Relaxed structures: amorphous SiO2/HfO2 with an oxide layer of 75% Al and 25% Mg

Each slab has the added oxide between SiO2 below and HfO2 above. Learned potentials melted, quenched and relaxed it. DFT then relaxed only its middle, for up to 12 steps.

A slab (Al6Hf24Mg2O107Si24), relaxed in r2SCAN:
163
Lattice="10.5 0 0 0 10.5 0 0 0 29" pbc="T T F"
O 4.485 0.013 5.02
O 4.401 7.62 5.083
O 4.502 2.638 5.567
Si 3.951 9.093 5.619
O 2.312 8.982 5.66
O 3.802 5.15 5.762
Si 5.057 1.201 6.017
O 6.688 1.162 6.182
O 2.048 3.235 6.394
Si 3.596 3.694 6.411
Si 4.222 6.594 6.364
O 0.42 6.954 6.797
Si 1.615 8.083 6.87
O 10.227 4.294 7.02
O 8.996 0.065 7.069
O 5.656 6.439 7.106
O 4.698 9.013 7.083
O 8.428 6.353 7.295
O 2.917 7.122 7.278
Si 7.608 0.792 7.498
O 4.47 0.941 7.534
Si 0.862 3.185 7.495
Si 9.959 5.845 7.536
O 0.477 1.61 7.678
O 0.916 9.347 7.67
Si 10.395 0.1 7.931
O 4.059 3.789 7.958
Si 6.963 6.134 7.998
Si 5.059 10.08 8.231
O 6.933 4.547 8.289
O 8.03 2.126 8.37
O 6.671 10.283 8.397
O 1.39 3.783 8.921
O 10.274 5.842 9.121
Si 7.186 3.244 9.152
O 6.907 6.983 9.383
Si 4.294 3.514 9.542
O 10.099 10.498 9.513
O 5.739 2.781 9.702
O 4.878 9.917 9.854
Si 0.777 4.886 9.969
O 4.425 5.035 10.142
O 8.297 3.701 10.18
O 3.507 7.732 10.228
O 9.054 8.258 10.198
O 3.227 2.575 10.376
O 2.445 10.47 10.38
O 1.986 5.686 10.583
O 1.052 8.382 10.555
Si 10.208 9.3 10.596
Si 7.771 7.442 10.672
Si 3.489 6.187 10.793
Si 2.55 8.904 10.848
Al 6.079 10.14 11.178
Si 2.61 1.348 11.257
O 10.427 4.442 11.283
Si 8.822 4.537 11.404
O 8.259 6.105 11.513
O 6.942 1.037 11.615
O 6.913 8.515 11.567
O 1.208 1.59 12.056
O 10.142 9.943 12.053
O 3.739 0.966 12.376
O 3.774 6.309 12.352
O 2.85 8.953 12.513
O 8.102 3.867 12.657
Al 7.601 2.097 12.841
Si 0.039 0.756 12.941
O 5.323 9.564 12.937
O 9.24 1.607 13.262
Si 3.791 10.116 13.259
O 6.414 6.961 13.546
Si 6.61 8.563 13.525
Mg 7.639 5.474 13.637
O 7.882 9.521 13.85
O 6.381 2.561 14.028
Hf 2.97 6.854 14.036
O 0.719 0.199 14.319
O 1.796 5.176 14.541
O 9.332 5.822 14.646
O 1.113 7.755 14.691
O 3.403 10.303 14.778
O 4.256 5.409 14.895
O 3.831 2.57 15.12
Al 0.432 6.163 15.113
Si 5.471 2.213 15.287
O 3.954 7.861 15.35
O 6.263 8.562 15.285
Al 3.098 4.188 15.357
Al 0.583 9.319 15.402
O 5.816 0.632 15.54
O 6.986 5.134 15.451
Hf 5.683 6.558 15.743
Hf 7.699 10.023 15.834
Mg 2.351 1.136 16.014
Al 8.524 5.455 16.203
O 9.544 9.32 16.326
Hf 4.633 9.589 16.421
O 5.869 2.946 16.717
O 8.383 1.123 16.9
O 0.765 2.089 16.9
O 0.437 6.01 16.853
O 1.339 9.94 16.901
O 9.089 4.024 17.032
O 2.702 4.117 17.056
O 8.262 6.875 17.197
O 3.56 0.39 17.412
O 6.494 9.581 17.48
O 5.268 6.042 17.604
Hf 0.65 3.974 17.737
Hf 10.216 0.567 17.809
Hf 7.691 2.815 17.992
O 4.043 8.389 18.01
Hf 4.715 4.047 18.192
Hf 9.878 7.165 18.291
Hf 2.545 9.549 18.724
O 9.485 2.286 18.981
O 6.542 4.079 18.979
O 0.774 8.411 19.15
O 10.269 5.408 19.151
O 8.987 9.919 19.231
O 6.657 1.525 19.253
Hf 7.028 10.064 19.323
O 1.38 3.393 19.477
O 3.759 5.277 19.493
Hf 4.849 7.007 19.463
O 0.975 0.504 19.588
O 4.154 2.716 19.621
O 6.42 8.29 20.046
O 3.669 10.464 20.059
O 9.078 7.381 20.232
O 3.295 7.786 20.433
Hf 0.129 2.218 20.685
Hf 2.869 3.967 20.825
Hf 5.523 2.13 21.016
Hf 10.169 9.186 20.979
O 5.925 6.12 21.086
O 6.313 0.135 21.235
Hf 10.27 5.752 21.153
O 1.768 5.505 21.38
Hf 2.671 0.414 21.615
O 9.861 3.839 21.661
Hf 7.534 7.458 21.696
O 9.82 0.671 21.757
O 1.919 2.343 21.787
O 4.553 3.966 21.889
O 1.386 9.47 21.918
O 7.341 2.546 21.953
O 0.299 7.38 22.166
Hf 2.391 7.538 22.17
O 8.476 9.137 22.314
O 4.388 1.157 22.439
O 8.597 5.88 22.402
Hf 8.109 0.795 22.873
Hf 5.195 5.68 22.912
O 3.508 9.271 22.87
Hf 5.427 9.722 22.852
O 5.993 7.75 23.022
Hf 8.233 3.922 23.087
O 3.441 6.411 23.414
O 6.579 4.681 23.886
O 6.667 0.103 24.043
O 8.832 2.267 23.992

A slab (Al6Hf24Mg2O107Si24), relaxed in r2SCAN:
163
Lattice="10.5 0 0 0 10.5 0 0 0 28" pbc="T T F"
O 0.985 2.749 5.052
O 1.237 5.369 5.178
O 4.037 5.784 5.249
O 2.121 0.061 5.426
O 10.129 0.573 5.426
O 2.299 7.861 5.403
O 9.185 4.072 5.634
Si 0.334 4.105 5.749
O 6.572 4.59 5.737
Si 2.515 6.272 5.726
O 8.583 8.67 5.731
Si 1.067 1.28 5.761
O 7.373 2.01 5.814
O 6.233 7.219 5.797
Si 5.492 5.781 6.063
Si 7.741 3.559 6.265
Si 1.964 9.177 6.301
Si 9.562 9.841 6.339
O 6.373 9.893 6.27
Si 7.108 8.425 6.43
Si 7.122 0.737 6.829
O 0.416 9.106 6.851
O 1.441 1.63 7.33
O 0.587 4.054 7.349
O 2.531 6.176 7.344
O 8.574 0.166 7.356
O 5.068 5.57 7.624
O 2.905 9.26 7.627
O 7.752 3.458 7.921
O 3.155 3.699 7.894
O 7.347 8.009 7.989
O 6.284 1.317 8.085
Si 1.657 3.068 8.066
Si 3.575 5.255 8.178
Si 7.138 2.387 9.01
Si 2.461 8.743 9.104
O 1.07 7.874 9.218
O 3.841 8.046 9.518
Si 7.383 7.946 9.589
O 1.509 3.033 9.679
O 8.226 1.444 9.82
O 3.782 5.548 9.78
O 8.867 7.311 9.793
O 6.259 3.284 10.008
O 2.161 9.939 10.131
O 6.163 7.027 10.163
Si 10.253 8.076 10.168
O 9.883 9.684 10.232
O 7.331 9.432 10.288
Si 4.549 6.882 10.364
Si 8.516 0.027 10.602
O 3.958 2.496 10.841
Si 2.382 2.779 11.031
Si 5.41 3.058 11.392
O 1.771 1.371 11.604
O 0.138 7.351 11.56
Si 2.336 10.325 11.681
O 4.201 7.206 11.924
O 3.883 9.887 12.005
O 8.745 0.472 12.167
O 6.27 1.99 12.241
O 2.076 3.795 12.234
O 5.104 4.353 12.288
O 9.466 5.126 12.804
Si 9.838 6.712 12.815
Si 4.394 8.565 12.795
O 8.406 7.496 12.921
Mg 0.16 1.069 12.976
O 1.449 9.89 12.954
Al 7.73 1.628 13.127
O 5.986 8.731 13.17
O 9.213 2.606 13.507
Si 7.06 7.589 13.806
Al 5.233 4.866 13.964
O 0.393 6.874 14.008
Si 9.537 4.116 14.092
O 6.233 6.281 14.077
Hf 2.278 3.62 14.19
O 3.55 8.445 14.187
O 1.564 1.654 14.319
O 3.402 5.452 14.387
O 4.437 0.455 14.621
O 7.042 1.014 14.602
O 6.305 3.541 14.661
O 0.512 4.17 14.774
Hf 2.113 7.12 14.827
Al 5.462 1.943 14.883
Mg 6.041 9.884 14.948
Hf 2.507 0.042 14.995
O 3.942 2.964 15.133
O 7.446 8.43 15.149
O 8.59 4.569 15.318
O 1.288 8.954 15.562
Hf 7.432 3.54 16.52
O 1.874 6.68 16.733
O 2.743 1.125 16.776
O 5.821 1.932 16.753
O 5.713 9.67 16.945
O 5.628 4.428 16.97
O 9.475 2.462 17.052
O 2.097 3.85 17.077
O 5.72 7.29 17.141
O 9.498 7.693 17.109
Hf 4 3.14 17.24
Hf 7.513 8.388 17.158
Al 0.904 8.412 17.314
Al 0.507 3.245 17.586
O 2.712 8.97 17.558
Al 4.437 8.565 17.845
O 7.821 4.954 17.985
O 0.449 10.038 18.116
O 7.915 10.124 18.054
Hf 5.955 0.692 18.4
Hf 9.419 0.933 18.447
O 0.282 4.77 18.45
Hf 2.2 5.694 18.449
Hf 5.749 5.801 18.447
Hf 2.485 0.26 18.522
Hf 9.365 6.206 18.481
O 3.949 4.702 18.651
O 0.746 2.022 18.894
O 4.178 1.957 18.884
O 7.592 1.987 18.93
O 0.745 7.299 18.927
O 7.595 7.305 18.946
O 4.088 7.175 18.956
O 4.386 9.962 18.994
O 2.391 0.84 20.574
O 5.9 0.844 20.572
O 9.401 0.843 20.567
O 2.389 6.092 20.575
O 5.898 6.097 20.572
O 9.395 6.096 20.578
O 2.393 3.364 20.774
O 5.896 3.368 20.764
O 9.394 3.371 20.765
O 2.403 8.617 20.77
O 5.903 8.62 20.762
O 9.406 8.618 20.77
Hf 0.642 2.25 21.057
Hf 4.146 2.253 21.059
Hf 7.648 2.252 21.053
Hf 0.652 7.501 21.064
Hf 4.152 7.504 21.057
Hf 7.652 7.503 21.058
Hf 2.394 4.836 22.159
Hf 5.897 4.838 22.153
Hf 9.395 4.837 22.159
Hf 2.404 10.086 22.159
Hf 5.905 10.086 22.154
Hf 9.405 10.089 22.155
O 0.647 0.875 22.528
O 4.149 0.877 22.527
O 7.656 0.877 22.522
O 0.646 6.125 22.536
O 4.145 6.128 22.525
O 7.643 6.129 22.531
O 0.64 3.684 22.586
O 4.148 3.688 22.584
O 7.644 3.687 22.581
O 0.657 8.933 22.591
O 4.159 8.936 22.585
O 7.652 8.937 22.583

A slab (Al6Hf24Mg2O107Si24), relaxed in r2SCAN:
163
Lattice="10.5 0 0 0 10.5 0 0 0 28" pbc="T T F"
O 5.09 1.649 5.081
O 2.459 2.173 5.096
O 3.092 10.142 5.063
O 7.808 2.2 5.346
O 2.63 7.328 5.37
Si 3.602 1.123 5.566
O 6.095 4.151 5.607
O 10.441 2.784 5.661
O 9.418 0.23 5.824
Si 6.279 2.517 5.797
O 2.141 4.635 5.754
O 0.182 6.115 5.816
Si 3.26 8.761 5.913
Si 1.507 3.139 5.993
Si 9.194 1.832 6.122
Si 1.749 6.162 6.146
O 4.846 8.746 6.137
O 8.343 5.433 6.253
O 9.32 8.074 6.38
Si 6.777 5.261 6.598
O 6.265 6.781 6.553
O 7.219 9.412 6.676
Si 9.443 6.507 6.752
Si 8.832 9.543 6.777
Si 6.088 8.315 7.043
O 3.617 1.126 7.197
O 6.202 2.205 7.396
O 2.619 8.9 7.391
O 1.699 2.822 7.588
O 8.988 1.961 7.747
O 1.749 6.509 7.754
O 6.53 4.688 8.097
Si 3.077 2.262 8.224
O 4.138 3.494 8.324
O 9.324 9.931 8.275
O 9.465 6.393 8.384
Si 5.746 3.326 8.474
Si 2.61 7.685 8.466
O 5.972 8.357 8.676
O 3.969 6.852 8.779
Si 9.342 0.908 8.886
O 3.008 1.437 9.595
O 1.728 8.456 9.562
O 6.182 2.655 9.843
Si 5.038 7.634 9.765
Si 9.585 6.086 10.025
O 9.705 1.281 10.307
O 8.065 5.822 10.5
O 10.454 4.812 10.627
O 5.654 6.541 10.692
O 10.215 7.402 10.742
O 4.466 8.74 10.777
Si 0.943 8.424 10.98
Si 3.036 1.507 11.233
Si 5.837 2.8 11.426
Si 6.788 5.777 11.487
O 1.61 2.09 11.593
O 0.379 9.806 11.617
O 4.279 2.449 11.668
O 6.132 4.346 11.757
Al 0.112 1.314 11.912
O 2.208 8.009 11.923
O 3.234 0.056 11.973
Si 3.53 8.964 12.09
O 6.864 1.928 12.241
Si 10.391 4.366 12.238
O 9.606 2.881 12.395
O 9.442 5.505 12.891
O 8.565 9.838 12.858
O 7.058 6.408 12.959
O 1.192 4.39 13.147
Al 8.028 2.603 13.337
Al 10.267 9.6 13.418
O 0.356 0.796 13.636
O 3.967 8.446 13.577
Si 8.16 5.58 13.87
O 0.637 8.195 14.01
O 7.698 4.083 14.175
Si 8.001 10.302 14.296
O 8.043 1.392 14.541
Al 2.357 8.081 14.591
Al 1.74 4.488 14.786
Al 1.493 1.073 14.944
O 2.331 6.194 14.966
O 2.209 2.731 15.076
Mg 5.309 8.341 15.118
O 6.755 9.636 15.086
O 2.273 9.97 15.065
O 8.494 6.45 15.173
O 9.269 9.679 15.211
Mg 9.918 7.825 15.485
O 3.501 8.07 16.237
O 1.191 4.57 16.625
O 6.205 7.521 16.708
O 1.176 1.039 16.762
O 9.015 4.41 16.913
O 3.689 4.516 16.916
O 1.014 7.942 16.851
O 3.697 1.01 16.963
O 6.534 1.082 17.023
O 9.021 1.132 17.007
O 6.5 4.458 16.972
Hf 2.554 6.272 17.084
Hf 2.565 9.786 17.121
Hf 7.934 9.939 17.11
Hf 2.671 2.765 17.195
Hf 7.825 6.121 17.182
O 8.773 8.008 17.154
Hf 7.831 2.776 17.339
Hf 5.181 0.966 18.431
Hf 10.451 1.05 18.444
Hf 5.161 4.538 18.431
Hf 10.456 4.501 18.378
O 4.144 9.582 18.432
O 4.064 6.395 18.489
Hf 5.348 7.943 18.453
Hf 10.344 8.003 18.512
O 4.141 2.758 18.663
O 9.331 6.185 18.668
O 9.372 9.826 18.665
O 1.399 2.789 18.796
O 9.344 2.79 18.792
O 1.38 6.191 18.814
O 6.677 9.657 18.797
O 1.4 9.783 18.83
O 6.631 6.238 18.93
O 6.631 2.777 18.951
O 0.265 0.999 20.543
O 0.26 4.495 20.544
O 0.262 7.997 20.545
O 5.514 0.994 20.555
O 5.51 4.489 20.557
O 5.511 7.985 20.556
O 2.794 0.994 20.739
O 8.043 0.992 20.749
O 2.79 4.498 20.741
O 2.792 7.997 20.741
O 8.037 4.489 20.757
O 8.04 7.991 20.752
Hf 1.676 2.745 21.022
Hf 6.926 2.739 21.044
Hf 1.675 6.246 21.025
Hf 6.926 6.24 21.043
Hf 1.677 9.746 21.025
Hf 6.929 9.741 21.039
Hf 4.26 0.992 22.136
Hf 9.518 0.993 22.134
Hf 4.259 4.493 22.137
Hf 9.517 4.49 22.136
Hf 4.259 7.992 22.137
Hf 9.516 7.992 22.135
O 0.313 2.745 22.501
O 5.555 2.74 22.516
O 0.312 6.244 22.502
O 5.556 6.238 22.516
O 0.311 9.748 22.5
O 5.555 9.742 22.506
O 3.113 2.745 22.552
O 8.37 2.739 22.569
O 3.113 6.247 22.557
O 8.371 6.244 22.565
O 3.112 9.744 22.559
O 8.369 9.744 22.565

A slab (Al6Hf24Mg2O107Si24), relaxed in r2SCAN:
163
Lattice="10.5 0 0 0 10.5 0 0 0 29" pbc="T T F"
O 4.387 8.602 5.498
O 2.157 7.042 5.638
O 7.006 9.18 5.663
O 1.742 9.541 5.716
O 4.971 0.527 5.908
O 9.665 8.575 5.926
Si 2.89 8.423 6.073
Si 5.517 9.542 6.215
O 10.315 5.756 6.318
O 10.125 0.453 6.446
O 5.868 2.868 6.353
O 2.182 4.626 6.378
O 7.888 6.806 6.422
O 8.047 4.34 6.522
Si 8.16 8.385 6.497
Si 0.329 9.527 6.536
Si 1.388 6 6.615
O 3.144 2.26 6.661
Si 4.702 1.822 6.819
O 0.4 2.81 6.836
Si 8.85 5.644 6.986
Si 1.938 3.24 7.14
Si 7.188 3.207 7.244
Si 9.874 1.693 7.417
O 8.286 2.009 7.4
O 3.113 8.473 7.69
O 5.635 9.435 7.828
O 1.496 6.551 8.147
O 8.072 8.752 8.091
O 0.643 9.047 8.073
O 4.987 1.571 8.412
O 8.966 5.626 8.61
Si 1.843 8.073 8.615
O 1.97 3.516 8.725
O 6.578 3.609 8.714
O 10.328 1.296 8.902
Si 6.776 9.222 8.955
Si 5.563 2.632 9.492
O 6.539 7.685 9.575
Si 2.792 3.974 10.033
O 4.273 3.303 10.19
O 1.932 8.296 10.19
O 6.595 10.176 10.199
O 3.013 5.524 10.311
Si 8.984 5.683 10.285
Si 10.125 1.303 10.499
O 6.521 2.093 10.642
O 4.454 8.445 10.715
O 10.481 5.225 10.788
O 8.794 0.515 10.924
O 7.795 4.79 10.881
O 9.912 2.81 10.992
Si 5.775 7.588 10.963
O 0.891 0.708 11.247
Si 7.237 0.772 11.197
O 8.862 7.071 11.265
O 1.953 3.479 11.35
Si 2.997 8.564 11.365
O 5.388 6.042 11.467
Si 0.392 3.905 11.629
Al 3.634 5.816 11.898
Al 6.63 4.822 12.149
O 6.692 8.219 12.148
O 2.864 9.953 12.091
O 2.985 7.357 12.451
Si 7.998 7.359 12.611
Si 1.534 0.241 12.663
O 6.949 0.883 12.781
O 5.988 3.412 12.971
O 0.317 3.984 13.24
O 7.276 6.001 13.309
O 8.511 2.987 13.403
O 2.32 1.423 13.495
O 3.599 5.094 13.467
O 0.588 9.835 13.548
Si 7.039 2.308 13.617
Mg 3.617 3.119 13.578
O 8.492 7.903 14.058
Si 9.777 3.362 14.349
O 1.137 6.661 14.476
Hf 3.148 7.031 14.601
Mg 10.434 8.341 14.573
O 2.992 8.921 14.878
Al 7.023 6.87 14.96
O 4.299 2.132 15.052
Hf 3.185 0.417 15.157
O 6.977 2.062 15.171
O 10.399 2.205 15.243
O 5.43 7.638 15.182
O 9.471 4.592 15.405
O 5.002 10.482 16.124
Hf 0.643 5.766 16.221
O 7.164 5.783 16.22
O 2.687 6.349 16.447
O 10.119 7.528 16.431
O 2.028 0.947 16.549
Al 5.44 8.82 16.547
Hf 5.639 1.869 16.618
Al 0.89 2.234 16.692
Al 8.233 4.637 16.825
O 1.196 3.968 17.054
O 6.996 8.806 17.37
O 7.455 3.19 17.517
O 4.332 2.972 17.601
O 4.053 8.644 17.701
O 9.472 5.335 17.913
O 0.194 2.077 18.317
Hf 3.032 7.023 18.337
Hf 10.016 7.572 18.404
O 0.361 9.34 18.373
O 6.228 0.836 18.479
O 1.103 6.285 18.589
O 4.293 5.729 18.864
Hf 0.323 4.069 19.049
Hf 7.276 9.585 19.162
Hf 7.499 2.314 19.3
Hf 4.022 3.861 19.273
Hf 3.765 9.861 19.427
Hf 0.345 0.405 19.503
O 8.7 0.619 19.457
O 2.316 0.664 19.593
O 2.109 3.54 19.828
O 8.78 8.282 19.766
O 2.522 8.38 19.813
O 5.744 3.122 19.936
O 9.147 3.346 19.901
O 5.565 8.906 19.908
O 0.379 4.6 21.51
O 3.879 4.601 21.512
O 7.381 4.598 21.511
O 3.886 9.846 21.507
O 7.38 9.85 21.509
O 0.387 9.851 21.506
O 0.38 2.075 21.704
O 3.882 2.073 21.698
O 7.378 2.072 21.702
O 0.376 7.324 21.705
O 3.88 7.322 21.708
O 7.384 7.32 21.699
Hf 2.131 3.19 21.99
Hf 5.629 3.192 21.992
Hf 9.128 3.19 21.993
Hf 2.129 8.438 21.99
Hf 5.633 8.438 21.991
Hf 9.129 8.44 21.99
Hf 0.381 0.603 23.091
Hf 3.883 0.602 23.089
Hf 7.379 0.605 23.093
Hf 0.375 5.852 23.096
Hf 3.877 5.852 23.098
Hf 7.38 5.854 23.095
O 2.134 1.748 23.514
O 5.628 1.753 23.52
O 9.128 1.753 23.52
O 2.127 4.556 23.466
O 5.627 4.56 23.467
O 9.128 4.56 23.466
O 2.124 6.999 23.52
O 5.633 7.001 23.518
O 9.126 7.004 23.525
O 2.134 9.807 23.462
O 5.634 9.809 23.464
O 9.134 9.813 23.458

A slab (Al6Hf24Mg2O107Si24), relaxed in r2SCAN:
163
Lattice="10.5 0 0 0 10.5 0 0 0 28" pbc="T T F"
O 2.104 0.169 5.23
O 1.002 2.716 5.167
O 2.278 7.878 5.189
O 9.487 4.816 5.285
O 1.642 5.239 5.296
O 3.65 2.209 5.432
O 10.461 9.365 5.492
Si 0.465 4.179 5.71
Si 2.14 1.703 5.782
Si 1.547 9.244 5.771
O 7.857 9.764 5.838
O 6.905 5.936 5.933
O 4.192 6.049 5.874
Si 2.596 6.413 5.894
O 9.032 7.354 5.875
O 5.622 3.816 6.031
Si 8.516 5.862 6.146
O 6.033 1.217 6.204
Si 9.152 8.893 6.303
Si 4.952 2.414 6.38
Si 5.515 5.344 6.547
Si 6.982 0.121 6.906
O 0.287 3.91 7.3
O 2.01 1.713 7.418
O 2.138 6.531 7.449
O 1.738 9.137 7.375
O 8.753 5.523 7.71
O 6.092 9.52 7.736
O 8.085 0.843 7.89
O 4.447 2.524 7.931
O 9.304 9.105 7.939
O 5.449 5.414 8.183
O 3.814 0.083 8.298
Si 2.284 7.912 8.271
Si 9.769 4.477 8.4
Si 3.244 1.565 8.46
O 3.886 8.082 8.52
Si 4.805 9.402 8.707
Si 9.129 10.486 8.857
O 10.456 0.884 9.24
O 8.936 3.41 9.237
O 0.055 5.485 9.409
Si 5.242 4.736 9.65
O 1.454 7.742 9.65
O 3.733 4.124 9.776
O 2.597 1.431 9.931
O 6.394 3.637 9.899
O 5.163 9.584 10.224
O 8.408 10.012 10.265
Si 0.998 1.555 10.369
Si 0.857 6.425 10.399
O 1.139 3.236 10.478
Si 7.892 3.385 10.481
Si 2.51 4.064 10.844
O 5.414 5.81 10.881
O 7.987 1.891 11.034
O 2.086 5.606 11.072
Si 7.929 0.403 11.548
O 8.287 4.306 11.72
O 10.488 6.88 11.684
O 0.688 0.925 11.773
Si 5.382 9.474 11.783
O 6.107 8.063 12.029
O 6.437 0.12 12.132
O 3.211 3.565 12.226
Si 5.777 6.503 12.278
O 3.991 9.606 12.626
O 8.819 0.193 12.888
O 7.009 5.986 13.22
Si 0.134 6.846 13.278
Mg 10.463 1.341 13.515
O 4.669 6.519 13.482
Al 3.19 0.331 13.664
O 6.605 2.799 13.749
Si 2.844 3.227 13.745
Hf 7.976 4.125 13.704
O 2.147 1.758 13.764
O 9.941 8.219 13.79
Mg 3.419 7.931 13.937
O 9.927 5.59 14.001
O 1.573 7.24 13.977
Al 8.797 9.475 14.113
O 9.677 3.027 14.294
O 1.856 4.307 14.451
O 2.408 9.625 14.683
O 4.435 0.838 14.772
O 4.064 3.426 14.798
Al 0.168 4.304 14.949
O 7.463 8.689 14.859
Al 0.853 8.776 14.903
Al 5.475 2.294 14.977
Hf 6.185 6.596 15.104
O 10.145 10.242 15.106
O 7.33 5.009 15.58
O 4.397 8.061 15.697
O 4.847 5.535 16.337
Hf 2.932 4.632 16.385
Hf 3.852 10.029 16.425
O 6.199 2.47 16.539
O 5.822 10.156 16.517
O 0.636 4.548 16.616
O 0.762 8.387 16.605
Al 7.318 9.231 16.559
O 6.569 7.544 16.924
O 1.569 0.593 17.058
O 8.167 0.322 17.205
Hf 10.114 10.145 17.258
O 8.79 8.516 17.483
O 3.03 3.248 17.62
O 2.773 6.239 17.628
O 8.643 3.168 17.724
Hf 6.936 4.04 17.678
Hf 4.58 7.18 17.656
O 4.163 0.816 17.974
O 3.323 8.732 18.018
Hf 6.314 0.863 18.168
O 8.409 5.59 18.282
Hf 10.118 4.332 18.367
Hf 1.517 7.77 18.395
Hf 2.356 1.595 18.507
Hf 7.675 7.354 18.661
O 0.619 2.636 18.949
O 5.869 6.182 18.901
O 6.229 9.428 18.935
O 6.043 2.719 18.968
O 0.442 6.172 18.959
O 0.511 9.501 18.951
O 1.956 0.845 20.584
O 7.203 0.841 20.572
O 1.96 4.342 20.591
O 7.206 4.348 20.575
O 1.957 7.838 20.584
O 7.205 7.839 20.579
O 4.677 0.833 20.773
O 9.932 0.843 20.774
O 4.682 4.336 20.781
O 9.933 4.34 20.778
O 4.68 7.834 20.779
O 9.931 7.841 20.772
Hf 0.55 2.591 21.073
Hf 5.793 2.585 21.056
Hf 0.551 6.091 21.07
Hf 5.799 6.086 21.067
Hf 0.548 9.59 21.064
Hf 5.794 9.586 21.062
Hf 3.212 0.832 22.169
Hf 8.46 0.84 22.158
Hf 3.215 4.333 22.174
Hf 8.46 4.34 22.161
Hf 3.212 7.832 22.17
Hf 8.463 7.84 22.161
O 1.921 2.585 22.548
O 7.168 2.592 22.524
O 1.92 6.092 22.546
O 7.17 6.091 22.54
O 1.921 9.59 22.536
O 7.168 9.596 22.53
O 4.364 2.58 22.592
O 9.608 2.589 22.594
O 4.364 6.082 22.597
O 9.61 6.092 22.588
O 4.363 9.582 22.594
O 9.61 9.59 22.587

A slab (Al6Hf24Mg2O107Si24), relaxed in r2SCAN:
163
Lattice="10.5 0 0 0 10.5 0 0 0 29" pbc="T T F"
O 3.56 4.599 5.465
O 1.228 3.155 5.668
O 6.222 5.467 5.719
O 5.62 2.829 5.791
O 1.014 5.761 5.818
O 0.452 0.403 6.062
Si 5.069 4.354 6.112
Si 2.032 4.522 6.117
O 8.871 6.285 6.133
O 6.392 0.08 6.176
O 6.923 8.059 6.24
O 0.21 8.219 6.323
Si 7.275 6.494 6.474
Si 0.953 1.858 6.629
Si 10.4 6.647 6.619
Si 6.131 1.59 6.743
Si 10.399 9.663 6.995
Si 7.186 9.444 7.055
O 2.431 1.623 7.238
O 8.786 9.761 7.166
O 7.603 1.926 7.302
O 10.278 2.245 7.683
O 4.848 4.446 7.718
O 2.263 4.556 7.729
O 5.017 1.381 7.897
O 8.531 4.134 8.058
O 7.056 6.276 8.066
Si 8.781 2.547 8.19
O 0.083 6.417 8.229
Si 3.51 1.493 8.431
O 0.661 9.747 8.441
O 6.623 9.384 8.59
Si 3.548 4.322 8.688
Si 7.683 5.137 8.997
O 3.064 0.186 9.24
O 3.448 2.837 9.335
O 8.68 2.326 9.73
Si 10.311 6.192 9.785
O 3.745 5.391 9.861
Si 0.132 9.129 9.879
O 9.021 9.354 9.911
O 8.743 5.926 9.976
Si 7.413 9.538 10.017
O 6.716 4.497 10.152
O 0.653 4.975 10.444
O 0.319 7.601 10.37
O 7.161 0.503 10.625
Si 2.579 0.086 10.844
O 1.108 9.841 10.93
Si 8.212 1.635 11.083
O 6.835 8.568 11.215
O 2.021 1.509 11.523
Si 3.974 5.312 11.458
O 9.668 1.211 11.629
O 3.698 9.906 11.697
Si 6.676 4.125 11.766
O 7.344 2.655 11.97
O 5.018 4.096 12.013
Si 1.014 4.658 11.996
O 2.656 4.525 12.068
O 4.315 6.687 12.092
Mg 4.784 8.494 12.226
Si 0.581 1.648 12.303
O 0.428 3.242 12.512
Si 7.54 8.627 12.747
O 7.289 5.023 12.904
O 0.496 5.802 12.96
O 8.431 9.951 12.972
O 8.458 7.385 13.06
O 0.568 0.723 13.649
Mg 3.63 3.493 13.555
O 6.18 8.711 13.654
Al 9.929 9.956 13.786
Al 8.026 6.045 14.089
O 2.086 4.142 14.65
Hf 0.764 5.729 14.953
O 9.958 8.832 15.074
O 4.396 2.909 15.242
O 9.268 5.594 15.285
O 2.024 7.244 15.334
O 7.053 6.752 15.419
Al 6.209 8.279 15.399
O 4.523 8.227 15.789
O 7.063 4.145 16.159
Si 3.37 7.204 16.213
O 7.473 9.335 16.195
Al 5.768 3.031 16.349
O 3.919 5.643 16.341
Si 9.045 8.899 16.393
Hf 2.813 3.812 16.485
O 1.025 4.942 16.777
Hf 7.847 5.629 17.093
O 9.584 10.202 17.238
O 9.146 7.595 17.377
O 6.431 1.801 17.469
O 2.078 2.237 17.669
O 4.732 3.61 17.686
O 3.073 7.366 17.842
O 6.156 6.717 18.008
Hf 7.767 0.448 18.164
O 9.517 1.892 18.245
O 2.658 10.106 18.194
Hf 0.803 0.591 18.27
O 9.461 5.131 18.349
O 5.866 9.937 18.335
O 2.557 4.791 18.516
Al 0.764 5.253 18.544
Hf 4.446 5.58 18.477
Al 4.267 10.489 18.823
O 7.299 4.166 19.023
O 0.552 9.267 19.321
Hf 5.88 2.847 19.407
O 8.009 9.31 19.386
Hf 9.171 3.351 19.496
Hf 9.461 7.87 19.451
Hf 6.116 8.179 19.503
Hf 2.444 8.357 19.475
Hf 2.531 3.034 19.586
O 0.637 3.91 19.742
O 0.816 6.731 19.694
O 4.204 1.489 19.758
O 7.591 1.598 19.907
O 1.085 1.387 19.996
O 4.394 4.099 20.027
O 4.35 6.804 20.015
O 7.794 6.87 20.019
O 4.221 9.207 19.999
O 2.515 2.67 21.6
O 6.017 2.673 21.597
O 9.509 2.676 21.601
O 2.531 7.919 21.593
O 6.024 7.922 21.593
O 9.517 7.924 21.599
O 2.52 0.144 21.789
O 6.024 0.147 21.788
O 9.522 0.146 21.791
O 2.523 5.392 21.793
O 6.023 5.394 21.795
O 9.523 5.397 21.803
Hf 0.77 1.26 22.082
Hf 4.271 1.261 22.078
Hf 7.771 1.265 22.08
Hf 0.775 6.507 22.082
Hf 4.275 6.51 22.079
Hf 7.771 6.513 22.085
Hf 2.521 3.923 23.185
Hf 6.02 3.924 23.185
Hf 9.519 3.924 23.189
Hf 2.525 9.172 23.178
Hf 6.024 9.175 23.177
Hf 9.522 9.176 23.183
O 0.78 7.878 23.549
O 0.765 2.627 23.555
O 4.27 2.63 23.552
O 7.764 2.631 23.558
O 0.775 5.069 23.615
O 4.269 5.073 23.611
O 7.77 5.074 23.615
O 4.279 7.88 23.551
O 7.769 7.882 23.557
O 0.773 10.319 23.608
O 4.272 10.323 23.603
O 7.774 10.325 23.605
